Relaxed crystal structures

Ba2BN2H3 (P3m1), relaxed in r2SCAN:
{"group": "P3m1", "cell": {"a": 4.598, "c": 8.217}, "sites": [["Ba", "1b", "1/3", "2/3", 0.201], ["Ba", "1c", "2/3", "1/3", 0.7545], ["H", "1b", "1/3", "2/3", 0.8646], ["H", "1c", "2/3", "1/3", 0.0632], ["N", "1a", 0, 0, 0.3283], ["B", "1a", 0, 0, 0.4876], ["N", "1a", 0, 0, 0.6504], ["H", "1a", 0, 0, 0.7709]]}

Ba2BN2H3 (I4mm), relaxed in r2SCAN:
{"group": "I4mm", "cell": {"a": 4.024, "c": 15.7}, "sites": [["Ba", "2a", 0, 0, 0.364], ["Ba", "2a", 0, 0, 0.6452], ["B", "2a", 0, 0, 0.0094], ["N", "2a", 0, 0, 0.9256], ["N", "2a", 0, 0, 0.0946], ["H", "2a", 0, 0, 0.1584], ["H", "4b", 0, 0.5, 0.2461]]}

Ba2BN2H3 (Cm), relaxed in r2SCAN:
{"group": "Cm", "cell": {"a": 15.27, "b": 4.079, "c": 4.088, "beta": 98.3}, "sites": [["Ba", "2a", 0.111, 0, 0.049], ["Ba", "2a", 0.3895, 0, 0.4024], ["H", "2a", -0.0069, 0, 0.4923], ["H", "2a", 0.4942, 0, -0.0322], ["N", "2a", 0.6762, 0, 0.539], ["B", "2a", 0.755, 0, 0.7123], ["N", "2a", 0.8336, 0, -0.0758], ["H", "2a", 0.8944, 0, 0.8483]]}

BaMgNH (P4/nmm), relaxed in r2SCAN:
{"group": "P4/nmm", "origin": 2, "cell": {"a": 3.837, "c": 9.002}, "sites": [["Ba", "2c", 0.25, 0.25, 0.1905], ["N", "2c", 0.25, 0.25, 0.6074], ["Mg", "2b", 0.75, 0.25, 0.5], ["H", "2a", 0.75, 0.25, 0]]}

BaMgNH (R-3m), relaxed in r2SCAN:
{"group": "R-3m", "cell": {"a": 3.874, "c": 31.297}, "sites": [["Ba", "6c", 0, 0, 0.1043], ["H", "6c", 0, 0, 0.1914], ["Mg", "6c", 0, 0, 0.3083], ["N", "6c", 0, 0, 0.3766]]}

BaCaNH (P4/nmm), relaxed in r2SCAN:
{"group": "P4/nmm", "origin": 2, "cell": {"a": 4.234, "c": 9.115}, "sites": [["Ba", "2c", 0.25, 0.25, 0.1732], ["N", "2c", 0.25, 0.25, 0.6231], ["Ca", "2b", 0.75, 0.25, 0.5], ["H", "2a", 0.75, 0.25, 0]]}

BaBeNH (Pmc21), relaxed in PBE:
{"group": "Pmc2_1", "cell": {"a": 3.728, "b": 6.217, "c": 5.572}, "sites": [["Ba", "2b", 0.5, 0.7469, 0.22], ["Be", "2a", 0, 0.1199, 0.2402], ["N", "2a", 0, 0.0257, -0.0241], ["H", "2a", 0, 0.37, 0.2827]]}

BaBeNH (Pmc21), relaxed in PBE0:
{"group": "Pmc2_1", "cell": {"a": 3.705, "b": 6.2, "c": 5.543}, "sites": [["Ba", "2b", 0.5, 0.7478, 0.22], ["Be", "2a", 0, 0.1188, 0.2387], ["N", "2a", 0, 0.0217, 0.9766], ["H", "2a", 0, 0.3712, 0.2764]]}

BaMgAsH (P63mc), relaxed in r2SCAN:
{"group": "P6_3mc", "cell": {"a": 4.503, "c": 11.128}, "sites": [["Ba", "2b", "1/3", "2/3", 0.244], ["Mg", "2a", 0, 0, -0.0041], ["As", "2b", "1/3", "2/3", 0.934], ["H", "2a", 0, 0, 0.1665]]}

BaCaAsH (P-6m2), relaxed in PBE:
{"group": "P-6m2", "cell": {"a": 4.904, "c": 4.887}, "sites": [["Ba", "1a", 0, 0, 0], ["Ca", "1d", "1/3", "2/3", 0.5], ["As", "1f", "2/3", "1/3", 0.5], ["H", "1c", "1/3", "2/3", 0]]}

BaMgAsH (Pmn21), relaxed in r2SCAN:
{"group": "Pmn2_1", "cell": {"a": 4.519, "b": 5.037, "c": 7.847}, "sites": [["Ba", "2a", 0, 0.9933, 0], ["As", "2a", 0, 0.5141, 0.3315], ["Mg", "2a", 0, 0.5476, 0.6654], ["H", "2a", 0, 0.9361, 0.6674]]}

BaMgAsH (P31m), relaxed in PBE:
{"group": "P31m", "cell": {"a": 7.884, "c": 5.001}, "sites": [["Ba", "3c", 0.6664, 0, 0], ["As", "3c", 0.3342, 0, 0.4846], ["Mg", "2b", "1/3", "2/3", 0.5412], ["Mg", "1a", 0, 0, 0.4543], ["H", "2b", "1/3", "2/3", 0.9364], ["H", "1a", 0, 0, 0.0492]]}

BaMgAsH (P63mc), relaxed in PBE:
{"group": "P6_3mc", "cell": {"a": 4.446, "c": 10.999}, "sites": [["Ba", "2a", 0, 0, 0], ["As", "2b", "1/3", "2/3", 0.2162], ["Mg", "2b", "1/3", "2/3", 0.765], ["H", "2b", "1/3", "2/3", 0.9354]]}
